Relaxed point defects in Hf2NbC2 (C2/c)

Each is one defect in a periodic cell, named by the atoms that it adds and removes. Nearby atoms may have rearranged, and its site needn't be the most stable one. Unless it was free, the lattice is the bulk crystal's, which may come from another functional.

One interstitial Cl atom (C28ClHf28Nb14), relaxed in r2SCAN with the lattice free:
71
Lattice="-0.0074 -9.8875 -0.0004 -0.6826 4.9437 10.571 -10.7527 19.7676 15.845" pbc="T T T"
Nb -0.437 -5.524 1.305
Hf -0.429 -2.434 1.316
Hf -0.436 0.737 1.301
Nb -1.294 -4.341 3.948
Hf -1.284 -0.69 3.933
Hf -1.293 2.462 3.949
C -0.359 -5.773 5.275
C -3.127 -0.817 5.277
C -3.077 5.783 5.279
Hf -1.923 -2.436 6.429
Hf -2.137 0.753 6.584
Nb -2.134 4.343 6.583
C -1.234 -4.103 7.912
C -1.169 -0.816 7.906
C -4.011 0.847 7.922
C -3.953 4.117 7.905
Cl -3.978 7.425 7.914
Hf -3.027 2.464 9.24
Hf -5.826 4.21 9.243
Nb -5.822 10.508 9.244
Hf -2.996 -0.637 9.273
Nb -3.009 5.49 9.275
Hf -6.041 7.399 9.398
C -4.879 9.068 10.549
C -2.027 0.874 10.581
C -2.075 4.096 10.578
C -4.837 5.78 10.55
Hf -3.903 0.742 11.879
Nb -3.901 4.349 11.882
Hf -6.68 5.654 11.894
Hf -3.926 7.45 11.9
Nb -6.669 9.305 11.879
Hf -6.663 12.389 11.878
C -2.91 -0.821 13.185
C -5.683 4.115 13.204
C -2.964 5.792 13.194
C -8.457 9.06 13.193
C -5.736 10.728 13.213
C -8.516 15.667 13.207
Hf -4.721 2.457 14.498
Nb -4.746 5.558 14.516
Hf -7.535 7.397 14.511
Hf -4.744 9.165 14.519
Nb -7.527 10.487 14.522
Hf -7.521 14.114 14.527
C -6.571 5.811 15.82
C -6.62 9.033 15.817
C -9.332 10.721 15.832
C -9.384 14.01 15.84
Nb -5.637 4.417 17.123
Hf -5.65 10.545 17.125
Hf -5.619 7.443 17.158
Nb -8.413 9.294 17.166
Hf -8.434 12.388 17.169
Hf -8.404 15.57 17.162
C -7.477 10.723 18.492
C -7.413 14.01 18.486
C -10.259 15.671 18.479
C -10.194 18.952 18.466
Nb -9.281 10.492 19.804
Hf -9.286 14.129 19.8
Hf -9.294 17.288 19.822
C -8.346 9.054 21.132
C -8.288 15.68 21.123
C -11.054 20.621 21.111
Hf -10.105 12.386 22.421
Hf -10.113 15.545 22.443
Nb -10.119 19.183 22.439
Hf -10.995 14.104 25.081
Hf -10.966 17.287 25.074
Nb -10.986 20.38 25.077
